Relaxed structures from a DFT study of an N dangling bond (backed by three Al) near the interface of Al2O3 on Al0.25Ga0.75N(0001)

They can include metastable forms and reference structures, such as a clean host or a free molecule. Learned potentials proposed many of the starting structures, and made any amorphous part.

A periodic cell (Al71Ga56H3N75O79, charge -1), relaxed in HSE06:
284
Lattice="11.4785 0 0 -0.4415 11.47 0 -0.3357 -0.4538 23.5157" pbc="T T T"
N 3.488 0.887 0.019
N 5.575 3.179 0.035
N 2.529 3.999 0.129
N 10.953 4.796 0.134
N 7.839 5.491 0.079
N 0.803 10.094 0.075
N 0.358 1.685 0.217
N 8.725 2.398 0.163
N 4.706 6.291 0.217
N 6.917 8.588 0.195
N 1.734 7.083 0.295
N 10.038 7.846 0.334
N 3.943 9.329 0.266
N 9.12 10.923 0.344
N 6.533 0.161 0.525
Al 5.223 1.411 0.715
Ga 2.192 2.174 0.733
Ga 7.346 3.708 0.692
Ga 10.468 3 0.763
Ga 4.325 4.457 0.772
Ga 1.224 5.255 0.817
Ga 9.566 6.002 0.814
Ga 6.537 6.77 0.788
Ga 2.575 10.628 0.768
Ga 10.95 11.341 0.819
Al 8.227 0.699 0.882
Al 3.489 7.583 0.86
Ga 0.353 8.356 0.859
Ga 8.655 9.101 0.904
Al 5.678 9.893 0.859
N 5.129 1.43 2.703
N 2.14 2.173 2.711
N 10.515 2.977 2.718
N 7.392 3.722 2.697
N 4.309 4.497 2.734
N 6.52 6.788 2.746
N 3.388 7.557 2.747
N 2.55 10.671 2.733
N 8.285 0.694 2.79
N 1.236 5.304 2.77
N 9.607 6.014 2.772
N 0.389 8.307 2.803
N 8.72 9.089 2.826
N 5.644 9.842 2.777
N 10.954 11.369 2.764
Al 6.498 0.183 3.209
Al 3.435 0.939 3.345
Ga 5.628 3.193 3.326
Ga 2.547 3.975 3.347
Ga 0.358 1.699 3.357
Ga 8.735 2.474 3.358
Ga 10.946 4.748 3.383
Ga 7.826 5.496 3.358
Ga 4.748 6.286 3.353
Al 1.677 7.045 3.38
Ga 10.062 7.808 3.383
Ga 6.946 8.572 3.41
Ga 3.866 9.363 3.354
Ga 0.811 10.117 3.401
Ga 9.164 10.892 3.397
N 6.518 0.179 5.193
N 3.393 0.896 5.268
N 0.308 1.722 5.321
N 8.781 2.482 5.326
N 5.642 3.221 5.292
N 2.541 3.977 5.305
N 10.926 4.707 5.349
N 7.809 5.544 5.319
N 4.791 6.315 5.318
N 1.662 7.035 5.283
N 10.034 7.836 5.34
N 3.83 9.386 5.312
N 6.99 8.557 5.369
N 0.822 10.126 5.352
N 9.175 10.834 5.358
Ga 8.27 0.676 5.895
Ga 5.183 1.42 5.872
Ga 2.093 2.192 5.946
Al 10.501 2.957 5.948
Ga 7.412 3.733 5.917
Ga 4.318 4.506 5.891
Ga 1.221 5.253 5.949
Ga 9.602 6.025 5.92
Al 6.529 6.806 5.91
Ga 3.428 7.583 5.916
Ga 0.345 8.327 5.936
Al 8.733 9.084 5.931
Ga 5.634 9.881 5.885
Al 2.547 10.631 5.926
Ga 11.386 -0.081 5.962
N 5.16 1.444 7.841
N 4.268 4.496 7.837
N 6.532 6.805 7.802
N 8.754 9.097 7.832
N 2.565 10.607 7.83
N -0.057 -0.05 7.925
N 8.282 0.705 7.874
N 2.057 2.229 7.929
N 10.5 2.905 7.864
N 7.436 3.702 7.875
N 1.25 5.226 7.932
N 9.618 6.011 7.867
N 3.432 7.621 7.874
N 0.348 8.315 7.89
N 5.585 9.879 7.85
Ga 5.625 3.231 8.429
Ga 4.758 6.297 8.412
Ga 6.958 8.622 8.428
Ga 6.5 0.192 8.488
Ga 3.399 0.923 8.501
Al 0.33 1.689 8.541
Al 8.747 2.446 8.45
Al 2.571 3.97 8.478
Ga 10.906 4.718 8.503
Ga 7.84 5.522 8.465
Ga 1.679 7.054 8.505
Ga 10.057 7.793 8.503
Al 3.86 9.38 8.46
Ga 0.809 10.095 8.534
Ga 9.191 10.888 8.489
N 8.776 2.47 10.338
N 4.77 6.278 10.335
N 5.602 3.269 10.372
N 2.652 3.981 10.392
N 7.811 5.537 10.417
N 6.938 8.7 10.368
N 3.856 9.415 10.362
N 9.215 10.884 10.443
N 6.461 0.207 10.457
N 3.368 0.892 10.477
N 0.304 1.682 10.496
N 10.875 4.699 10.477
N 1.694 7.029 10.482
N 10.062 7.759 10.453
N 0.851 10.043 10.502
Ga 7.403 3.714 10.91
Ga 1.234 5.2 10.888
Ga 8.281 0.688 11.047
Ga 5.124 1.513 11.021
Al 10.456 2.932 11.038
Al 4.384 4.561 10.982
Ga 6.505 6.869 10.954
Ga 3.497 7.599 10.966
Ga 8.747 9.108 10.994
Al 5.594 9.91 10.983
Ga 2.086 2.23 11.063
Ga 0.34 8.255 11.143
Al 2.555 10.601 11.106
Ga -0.059 -0.185 11.178
Ga 9.538 6.01 11.17
H 8.319 0.716 12.588
O 7.332 3.364 12.745
O 1.156 4.989 12.718
O 6.608 7.352 12.719
O 5.332 9.91 12.726
O 4.738 2.02 12.843
O 4.736 4.758 12.75
O 3.884 7.483 12.769
O 9.076 8.958 12.818
O 10.403 2.975 12.865
O 2.593 10.784 12.904
O 1.879 2.428 12.987
O 9.006 6.112 13.007
O 0.239 7.871 13.048
O -0.239 10.723 12.986
Al 5.691 3.379 13.627
Al 8.165 7.647 13.555
Al 8.752 2.847 13.746
Al 0.509 3.562 13.664
Al 5.33 8.296 13.692
Al 3.999 6.042 13.792
Al 0.838 6.368 13.786
Al 4.165 10.735 13.836
Al 10.58 9.19 13.945
Al 3.327 2.158 13.983
Al 1.14 11.15 14.187
O 8.692 1.275 14.616
O -0.366 5.348 14.59
O 2.416 6.168 14.641
O 6.975 8.561 14.748
O 5.548 0.401 14.816
O 4.158 3.52 14.847
Al 9.333 5.704 14.798
O 5.114 6.779 14.904
O 4.253 9.306 14.868
O 3.106 0.68 14.988
O 9.023 3.953 15.045
O 9.599 7.602 14.985
O 0.443 0.799 15.058
O 6.699 2.907 15.081
O 0.747 9.647 15.122
O 9.483 10.195 15.11
Al 10.171 0.447 15.254
Al 7.051 1.079 15.437
O 0.846 3.349 15.395
O 7.523 5.848 15.529
Al 8.017 9.537 15.838
Al 6.516 7.238 16.005
Al 7.503 4.136 16.185
Al -0.116 4.739 16.326
Al 4.521 0.75 16.361
Al 2.363 6.348 16.414
O 7.278 11.005 16.4
Al 0.551 1.929 16.556
Al 4.358 3.855 16.593
Al 4.033 9.028 16.561
O 2.516 8.1 16.716
O 10.31 1.291 16.768
O 9.75 5.688 16.807
O 0.743 6.146 16.848
Al 0.989 9.106 16.774
Al 9.649 7.468 16.915
O 6.162 1.326 17.036
O 7.989 8.166 16.971
O 3.822 2.26 17.138
O 5.936 4.409 17.236
O 5.313 7.94 17.215
O 3.27 5.11 17.278
O 10.805 8.778 17.3
O 3.955 10.659 17.296
O -0.201 3.411 17.549
O 8.499 3.703 17.662
Al 7.172 0.273 17.931
O 1.502 1.319 17.984
Al 9.616 2.383 17.952
O 1.559 9.802 18.36
O 8.495 1.1 18.639
Al 9.081 5.242 18.562
Al 3.278 2.243 18.826
O 9.723 7.107 18.851
Al 5.062 7.583 18.942
Al 10.283 9.22 18.977
Al 1.525 -0.081 19.101
Al 5.887 4.546 19.067
O 5.904 10.694 19.085
O 2.1 3.592 19.209
O 3.732 8.725 19.237
O 8.68 10.017 19.192
Al 4.079 10.566 19.227
O -0.634 10.93 19.187
Al 0.274 3.37 19.339
Al 2.927 5.218 19.251
O 4.642 5.921 19.29
O 1.681 6.561 19.353
O 3.391 0.53 19.455
O 10.556 2.065 19.479
O 4.77 3.208 19.531
O 10.648 4.848 19.482
Al 1.941 8.366 19.534
Al 9.842 0.393 19.573
O 7.531 5.113 19.575
Al -0.19 6.574 19.697
Al 7.113 9.594 19.731
O 6.486 8.007 19.804
O 0.112 8.423 19.951
O 1.581 -0.344 21.019
O 6.734 2.085 21.182
O 0.544 3.54 21.221
O 3.04 5.04 21.178
O 3.948 10.518 21.159
O 9.278 0.526 21.292
O 2.043 8.586 21.349
O 3.397 2.202 21.424
O 5.78 4.7 21.419
Al 5.224 2.865 21.45
O 8.944 3.774 21.487
Al 7.585 5.036 21.525
O 10.801 6.287 21.457
O 7.26 9.643 21.487
Al 3.181 0.372 21.565
O 8.011 6.835 21.609
O 4.81 7.564 21.599
O 10.022 9.203 21.626
Al 0.472 9.524 21.642
Al 10.591 4.468 21.741
Al 8.323 2.039 21.791
Al 2.237 3.555 21.762
Al 6.617 7.99 21.773
Al 4.457 5.822 21.868
Al 3.666 8.933 21.924
Al 9.616 7.464 22.023
Al 8.731 10.399 22.047
H 0.014 1.206 22.714
H 1.371 6.655 22.792

A periodic cell (Al71Ga56H3N75O79, charge +2, net moment 1 μB), relaxed in HSE06:
284
Lattice="11.4785 0 0 -0.4415 11.47 0 -0.3357 -0.4538 23.5157" pbc="T T T"
N 3.486 0.894 0.02
N 2.523 4.001 0.121
N 10.931 4.791 0.116
N 7.828 5.491 0.081
N 0.788 10.095 0.065
N 0.354 1.683 0.212
N 8.716 2.399 0.182
N 4.692 6.294 0.217
N 6.911 8.579 0.194
N 3.935 9.333 0.249
N 1.719 7.083 0.282
N 10.025 7.851 0.322
N 9.109 10.927 0.336
N 6.528 0.14 0.545
N 5.595 3.169 0.476
Ga 2.171 2.181 0.749
Al 5.128 1.371 0.828
Ga 10.482 3.003 0.769
Ga 7.436 3.745 0.79
Ga 4.248 4.528 0.842
Ga 1.198 5.261 0.811
Ga 9.565 6.014 0.816
Ga 6.529 6.761 0.802
Ga 2.548 10.618 0.765
Ga 10.949 11.34 0.821
Al 8.302 0.719 0.922
Al 3.464 7.586 0.855
Ga 0.338 8.356 0.857
Ga 8.655 9.097 0.909
Al 5.651 9.788 0.886
N 5.151 1.377 2.743
N 2.145 2.171 2.715
N 10.508 2.97 2.719
N 3.385 7.563 2.74
N 2.538 10.67 2.725
N 8.243 0.684 2.797
N 7.405 3.73 2.753
N 4.296 4.499 2.775
N 1.227 5.302 2.76
N 9.601 6.017 2.769
N 6.512 6.794 2.751
N 0.381 8.309 2.795
N 8.714 9.091 2.823
N 5.647 9.874 2.773
N 10.94 11.372 2.761
Al 6.503 0.166 3.366
Al 3.414 0.923 3.376
Ga 0.354 1.696 3.372
Ga 8.743 2.471 3.399
Ga 5.63 3.195 3.356
Ga 2.524 3.976 3.375
Ga 10.938 4.75 3.393
Ga 7.829 5.518 3.394
Ga 4.742 6.301 3.382
Al 1.668 7.046 3.382
Ga 10.06 7.809 3.393
Ga 6.95 8.573 3.426
Ga 3.849 9.367 3.366
Ga 0.797 10.114 3.408
Ga 9.163 10.882 3.416
N 6.519 0.176 5.263
N 3.392 0.897 5.281
N 0.305 1.723 5.327
N 8.78 2.475 5.346
N 5.638 3.215 5.304
N 2.533 3.977 5.316
N 7.806 5.549 5.337
N 4.787 6.32 5.328
N 1.657 7.037 5.279
N 10.029 7.841 5.341
N 3.83 9.39 5.312
N 10.92 4.708 5.35
N 6.984 8.563 5.372
N 0.818 10.129 5.351
N 9.168 10.838 5.364
Ga 8.283 0.677 5.944
Ga 5.17 1.425 5.914
Ga 7.411 3.736 5.936
Ga 4.311 4.511 5.902
Ga 9.603 6.031 5.933
Al 6.524 6.81 5.927
Ga 3.418 7.585 5.926
Ga 0.341 8.33 5.943
Al 8.73 9.086 5.946
Ga 5.625 9.867 5.926
Al 2.541 10.63 5.941
Ga 11.384 -0.08 5.974
Ga 2.087 2.194 5.963
Al 10.503 2.961 5.965
Ga 1.214 5.259 5.959
N 4.266 4.501 7.84
N 6.529 6.813 7.811
N 8.75 9.105 7.843
N 2.56 10.609 7.839
N -0.062 -0.046 7.934
N 8.285 0.709 7.907
N 5.159 1.446 7.867
N 2.055 2.231 7.936
N 10.498 2.911 7.877
N 7.437 3.705 7.89
N 1.249 5.233 7.932
N 9.618 6.019 7.87
N 3.429 7.627 7.875
N 0.345 8.322 7.892
N 5.583 9.881 7.874
Ga 5.62 3.241 8.437
Ga 4.753 6.304 8.417
Ga 6.958 8.622 8.445
Ga 6.501 0.193 8.505
Ga 3.392 0.923 8.511
Al 0.331 1.693 8.549
Al 8.749 2.454 8.465
Al 2.569 3.976 8.48
Ga 10.909 4.729 8.505
Ga 7.842 5.536 8.466
Ga 1.677 7.06 8.505
Ga 10.057 7.799 8.508
Al 3.854 9.381 8.471
Ga 0.802 10.099 8.541
Ga 9.194 10.889 8.508
N 4.766 6.285 10.338
N 8.778 2.48 10.368
N 5.599 3.277 10.375
N 2.651 3.987 10.39
N 7.815 5.554 10.415
N 6.938 8.705 10.38
N 3.855 9.419 10.366
N 6.468 0.211 10.487
N 3.368 0.894 10.483
N 0.306 1.687 10.504
N 10.88 4.713 10.476
N 1.694 7.04 10.479
N 10.061 7.768 10.457
N 0.84 10.053 10.511
N 9.216 10.889 10.475
Ga 7.394 3.74 10.88
Ga 1.239 5.213 10.879
Ga 8.285 0.691 11.048
Ga 5.123 1.518 11.01
Al 10.474 2.95 11.025
Al 4.378 4.57 10.98
Ga 6.499 6.874 10.954
Ga 3.494 7.604 10.965
Ga 8.744 9.104 11.002
Al 5.591 9.906 10.989
Ga 2.09 2.238 11.055
Ga 0.34 8.261 11.133
Al 2.55 10.6 11.092
Ga -0.054 -0.172 11.194
Ga 9.543 6.021 11.164
O 7.34 3.418 12.726
O 1.182 5.016 12.714
O 6.595 7.346 12.724
O 5.329 9.912 12.73
O 4.77 2.006 12.834
O 4.733 4.76 12.751
O 3.874 7.49 12.771
O 9.064 8.96 12.829
O 10.429 3.03 12.857
O 2.568 10.754 12.889
O 1.896 2.441 12.99
O 9.012 6.111 13.012
O 0.242 7.889 13.041
O -0.28 10.764 13.029
H 8.578 0.69 13.388
Al 8.147 7.643 13.548
Al 5.701 3.382 13.6
Al 0.552 3.594 13.648
Al 8.785 2.998 13.678
Al 5.319 8.299 13.685
Al 4.001 6.052 13.785
Al 0.861 6.396 13.774
Al 4.137 10.72 13.817
Al 10.576 9.155 13.948
Al 3.353 2.137 13.954
Al 1.166 11.111 14.177
O 8.75 1.173 14.261
O -0.342 5.394 14.6
O 2.424 6.17 14.654
O 6.966 8.582 14.746
O 5.539 0.381 14.792
O 4.223 3.48 14.826
Al 9.366 5.746 14.795
O 3.131 0.639 14.943
O 5.112 6.784 14.908
O 4.232 9.304 14.862
O 6.821 2.854 15.039
O 9.616 7.627 14.989
O 0.522 0.777 15.109
O 9.076 3.964 15.059
O 0.741 9.625 15.127
O 9.478 10.195 15.106
Al 10.283 0.405 15.177
Al 6.973 1.082 15.446
O 0.842 3.371 15.386
O 7.549 5.874 15.491
Al 8.001 9.563 15.827
Al 6.511 7.25 15.989
Al 7.538 4.163 16.146
Al 4.478 0.719 16.319
Al -0.119 4.761 16.323
O 7.302 11.095 16.339
Al 2.355 6.348 16.42
Al 0.517 1.971 16.521
Al 4.016 9.021 16.548
O 10.196 1.414 16.584
Al 4.339 3.847 16.558
O 2.505 8.097 16.744
O 9.745 5.714 16.814
Al 0.978 9.105 16.785
O 0.747 6.138 16.895
Al 9.641 7.497 16.911
O 6.098 1.328 17.028
O 3.751 2.244 17.035
O 7.982 8.201 16.968
O 5.937 4.447 17.106
O 5.313 7.962 17.212
O 3.261 5.088 17.273
O 10.791 8.799 17.32
O 3.923 10.656 17.288
O -0.216 3.417 17.541
O 8.472 3.732 17.658
Al 7.147 0.293 17.908
Al 9.591 2.405 17.915
O 1.467 1.315 17.975
O 1.55 9.814 18.374
O 8.476 1.119 18.606
Al 3.061 2.175 18.632
Al 9.067 5.272 18.556
Al 5.891 4.641 18.892
O 9.707 7.125 18.867
Al 5.055 7.618 18.936
Al 10.246 9.213 19
Al 1.484 -0.099 19.126
O 5.879 10.727 19.068
O 2.074 3.579 19.192
Al 2.921 5.214 19.218
O 4.645 5.945 19.248
O 8.645 10.043 19.216
Al 4.048 10.584 19.203
O -0.67 10.936 19.197
O 4.787 3.265 19.313
Al 0.239 3.382 19.339
O 3.723 8.745 19.259
O 10.539 2.058 19.437
O 1.675 6.559 19.366
O 3.364 0.572 19.455
O 10.615 4.847 19.494
Al 1.93 8.365 19.533
Al 9.802 0.404 19.573
O 7.487 5.138 19.551
Al -0.197 6.579 19.7
O 6.471 8.039 19.814
Al 7.073 9.634 19.751
O 0.102 8.432 19.962
O 1.58 -0.32 21.027
Al 5.172 2.909 21.002
O 3.049 5.025 21.138
O 0.537 3.532 21.214
O 3.955 10.542 21.162
O 9.211 0.547 21.286
O 6.596 2.034 21.35
O 2.033 8.601 21.346
O 5.735 4.63 21.446
O 3.512 2.257 21.464
O 8.886 3.754 21.47
Al 7.543 5.033 21.521
O 10.78 6.281 21.455
O 7.203 9.678 21.517
Al 3.2 0.397 21.555
O 7.981 6.826 21.608
O 4.799 7.546 21.6
O 9.989 9.206 21.612
Al 0.461 9.528 21.636
Al 10.56 4.459 21.719
Al 8.259 2.044 21.814
Al 2.24 3.565 21.755
Al 6.6 7.992 21.762
Al 4.442 5.806 21.87
Al 3.659 8.933 21.896
Al 9.595 7.46 22.011
Al 8.712 10.405 22.034
H 0.016 1.209 22.708
H 1.349 6.658 22.779

A periodic cell (Al71Ga56H3N75O79, charge +3), relaxed in HSE06:
284
Lattice="11.4785 0 0 -0.4415 11.47 0 -0.3357 -0.4538 23.5157" pbc="T T T"
N 3.478 0.893 0.012
N 2.521 4.005 0.126
N 10.926 4.792 0.123
N 7.82 5.493 0.091
N 0.782 10.098 0.07
N 0.345 1.687 0.217
N 8.703 2.401 0.195
N 4.691 6.292 0.227
N 6.905 8.588 0.204
N 1.715 7.085 0.285
N 10.019 7.853 0.331
N 3.932 9.333 0.257
N 9.098 10.931 0.348
N 5.585 3.175 0.422
N 6.513 0.149 0.627
Ga 2.168 2.187 0.737
Al 5.144 1.402 0.755
Ga 10.469 3.007 0.773
Ga 7.389 3.737 0.776
Ga 4.27 4.505 0.834
Ga 1.198 5.261 0.808
Ga 9.558 6.013 0.817
Ga 6.523 6.765 0.802
Ga 2.547 10.62 0.759
Ga 10.942 11.344 0.822
Al 8.282 0.72 0.935
Al 3.462 7.583 0.857
Ga 0.336 8.357 0.856
Ga 8.65 9.1 0.914
Al 5.645 9.807 0.896
N 2.145 2.176 2.71
N 10.508 2.976 2.728
N 3.382 7.565 2.744
N 2.54 10.673 2.722
N 8.26 0.692 2.824
N 5.171 1.395 2.756
N 7.41 3.737 2.765
N 4.292 4.508 2.784
N 1.225 5.306 2.762
N 9.603 6.023 2.773
N 6.511 6.798 2.756
N 0.382 8.312 2.798
N 8.716 9.096 2.834
N 5.642 9.867 2.794
N 10.942 11.374 2.767
Al 6.513 0.166 3.34
Ga 5.632 3.217 3.341
Al 3.406 0.925 3.354
Ga 0.356 1.701 3.363
Ga 8.746 2.481 3.401
Ga 2.521 3.981 3.366
Ga 10.939 4.757 3.388
Ga 7.833 5.528 3.387
Ga 4.74 6.308 3.377
Al 1.667 7.048 3.379
Ga 10.065 7.812 3.389
Ga 6.955 8.57 3.425
Ga 3.841 9.366 3.362
Ga 0.799 10.116 3.401
Ga 9.172 10.883 3.422
N 6.524 0.181 5.266
N 3.396 0.902 5.265
N 0.31 1.727 5.324
N 5.637 3.223 5.301
N 2.533 3.983 5.314
N 10.921 4.715 5.35
N 7.808 5.556 5.336
N 4.788 6.326 5.329
N 1.657 7.042 5.28
N 10.032 7.845 5.343
N 3.828 9.392 5.312
N 8.779 2.478 5.367
N 6.987 8.565 5.376
N 0.821 10.133 5.35
N 9.17 10.844 5.385
Ga 8.282 0.68 5.943
Ga 5.168 1.435 5.892
Ga 7.405 3.75 5.923
Ga 4.307 4.519 5.894
Ga 9.606 6.036 5.927
Al 6.522 6.813 5.923
Ga 3.417 7.587 5.921
Ga 0.343 8.334 5.938
Al 8.732 9.082 5.938
Ga 5.622 9.863 5.905
Al 2.543 10.634 5.931
Ga -0.082 -0.073 5.963
Ga 2.091 2.202 5.951
Al 10.515 2.97 5.953
Ga 1.216 5.265 5.953
N 4.267 4.507 7.836
N 6.528 6.82 7.811
N 8.752 9.098 7.843
N 2.563 10.615 7.835
N -0.051 -0.042 7.932
N 5.146 1.458 7.854
N 2.056 2.237 7.929
N 10.51 2.922 7.869
N 7.431 3.721 7.884
N 1.253 5.239 7.931
N 9.619 6.022 7.87
N 3.43 7.628 7.874
N 0.346 8.326 7.892
N 5.577 9.873 7.862
N 8.284 0.714 7.974
Ga 6.444 0.18 8.449
Al 8.763 2.506 8.417
Ga 5.615 3.25 8.428
Ga 4.753 6.307 8.416
Ga 6.955 8.623 8.441
Ga 3.381 0.929 8.507
Al 0.338 1.701 8.544
Al 2.571 3.981 8.476
Ga 10.918 4.743 8.499
Ga 7.842 5.549 8.464
Ga 1.679 7.064 8.502
Ga 10.065 7.794 8.508
Al 3.848 9.378 8.466
Ga 0.812 10.097 8.54
Ga 9.233 10.857 8.466
N 4.77 6.288 10.338
N 8.787 2.504 10.355
N 5.6 3.278 10.368
N 2.655 3.99 10.389
N 7.817 5.558 10.418
N 6.937 8.716 10.377
N 3.856 9.425 10.364
N 6.456 0.214 10.481
N 3.366 0.896 10.481
N 0.308 1.692 10.5
N 10.881 4.723 10.471
N 1.695 7.047 10.477
N 10.059 7.777 10.459
N 0.835 10.058 10.513
N 9.215 10.898 10.496
Ga 8.273 0.702 10.557
Ga 7.382 3.757 10.885
Ga 1.246 5.221 10.877
Ga 5.106 1.533 11.012
Al 10.495 2.966 11.026
Al 4.38 4.574 10.984
Ga 6.498 6.879 10.961
Ga 3.494 7.606 10.966
Ga 8.738 9.094 11.011
Al 5.585 9.898 10.997
Ga 2.093 2.247 11.063
Ga 0.342 8.262 11.139
Al 2.549 10.6 11.095
Ga -0.033 -0.156 11.208
Ga 9.546 6.026 11.172
O 7.344 3.344 12.711
O 1.188 5.019 12.707
O 6.605 7.367 12.723
O 5.337 9.937 12.737
O 4.766 1.99 12.834
O 10.428 3.025 12.847
O 4.753 4.751 12.754
O 3.89 7.497 12.766
O 9.058 8.978 12.835
O 2.562 10.745 12.888
O 1.896 2.445 12.993
O 9.008 6.111 13.012
O 0.239 7.886 13.04
O -0.291 10.783 13.039
H 8.668 0.466 13.5
Al 5.705 3.356 13.608
Al 8.154 7.649 13.563
Al 8.792 2.979 13.68
Al 0.547 3.613 13.66
Al 5.326 8.311 13.695
Al 4.018 6.057 13.78
Al 0.867 6.394 13.778
Al 4.125 10.729 13.832
Al 3.348 2.131 13.963
Al 10.58 9.145 13.968
O 8.819 1.129 14.187
Al 1.168 11.101 14.186
O -0.34 5.365 14.579
O 2.438 6.166 14.641
O 5.53 0.385 14.81
O 4.246 3.455 14.832
Al 9.369 5.736 14.8
O 6.97 8.591 14.753
O 3.136 0.62 14.938
O 5.123 6.791 14.903
O 4.236 9.307 14.865
O 6.858 2.821 15.038
O 9.62 7.623 14.982
O 0.552 0.765 15.143
O 9.075 3.952 15.052
O 0.725 9.607 15.119
O 9.468 10.197 15.11
Al 10.322 0.394 15.207
O 0.857 3.368 15.389
Al 6.934 1.079 15.505
O 7.547 5.864 15.491
Al 7.997 9.568 15.849
Al 6.516 7.248 15.996
Al 7.543 4.157 16.158
Al 4.453 0.714 16.346
Al -0.11 4.763 16.324
O 7.304 11.113 16.349
Al 2.364 6.352 16.409
Al 0.537 1.98 16.543
O 10.199 1.434 16.577
Al 4.331 3.842 16.567
Al 4.02 9.018 16.554
O 2.51 8.098 16.73
O 9.749 5.705 16.796
O 0.742 6.17 16.847
Al 0.974 9.087 16.785
Al 9.644 7.487 16.92
O 3.735 2.243 17.047
O 7.984 8.193 16.968
O 6.075 1.32 17.068
O 5.936 4.419 17.117
O 5.316 7.956 17.215
O 3.254 5.089 17.265
O 10.782 8.801 17.315
O 3.918 10.647 17.296
O -0.204 3.426 17.545
O 8.479 3.732 17.658
Al 7.144 0.295 17.941
Al 9.598 2.408 17.922
O 1.473 1.325 17.994
O 1.54 9.805 18.37
O 8.481 1.123 18.61
Al 9.065 5.268 18.563
Al 3.092 2.187 18.674
Al 5.884 4.617 18.915
O 9.702 7.108 18.853
Al 5.052 7.606 18.942
Al 10.249 9.227 18.994
Al 1.486 -0.099 19.123
O 5.878 10.712 19.077
O 2.075 3.588 19.199
Al 2.912 5.22 19.229
O 4.64 5.931 19.245
O 8.643 10.042 19.208
Al 4.048 10.571 19.217
O -0.672 10.944 19.186
O 4.78 3.238 19.346
Al 0.244 3.383 19.348
O 3.717 8.733 19.257
O 10.542 2.061 19.439
O 1.66 6.558 19.356
O 3.365 0.557 19.457
O 10.612 4.844 19.497
Al 1.921 8.362 19.537
Al 9.804 0.41 19.583
O 7.485 5.128 19.554
Al -0.209 6.578 19.709
O 6.468 8.027 19.819
Al 7.078 9.62 19.755
O 0.088 8.431 19.962
O 1.57 -0.328 21.023
Al 5.161 2.9 21.063
O 3.042 5.03 21.147
O 0.529 3.535 21.221
O 3.947 10.532 21.165
O 9.213 0.547 21.294
O 6.597 2.01 21.339
O 3.476 2.246 21.448
O 5.734 4.632 21.442
O 2.024 8.595 21.35
Al 3.186 0.389 21.546
O 8.879 3.75 21.479
Al 7.54 5.032 21.522
O 10.767 6.281 21.46
O 7.206 9.671 21.519
O 7.974 6.824 21.617
O 4.794 7.543 21.605
O 9.985 9.209 21.622
Al 0.452 9.526 21.64
Al 10.552 4.457 21.725
Al 8.256 2.038 21.826
Al 2.23 3.567 21.76
Al 6.593 7.991 21.771
Al 4.439 5.803 21.88
Al 3.652 8.927 21.903
Al 9.587 7.463 22.019
Al 8.705 10.407 22.045
H 0.002 1.213 22.713
H 1.349 6.661 22.782
